Relaxed point defects in HoLaAl4 (P6/mmm)

Each is one defect in a periodic cell, named by the atoms that it adds and removes. Nearby atoms may have rearranged, and its site needn't be the most stable one. Unless it was free, the lattice is the bulk crystal's, which may come from another functional.

One interstitial H atom (Al12HHo3La3), relaxed in r2SCAN with the lattice free:
19
Lattice="0 0 7.4744 6.836 3.9468 0 -6.836 3.9468 0" pbc="T T T"
Al -0.015 2.569 1.64
Al -4.558 5.191 1.593
Al -2.265 6.515 1.64
Al 2.278 6.491 1.64
Al -0.001 5.191 1.664
Al 4.556 5.191 1.664
La 2.278 3.832 3.703
La -2.318 3.898 3.703
H -4.558 5.191 3.703
La 0.037 7.845 3.703
Al -0.001 5.191 5.743
Al 4.556 5.191 5.743
Al -0.015 2.569 5.767
Al -4.558 5.191 5.813
Al -2.265 6.515 5.767
Al 2.278 6.49 5.767
Ho -2.277 3.874 7.44
Ho 2.278 3.879 7.44
Ho -0.004 7.821 7.44
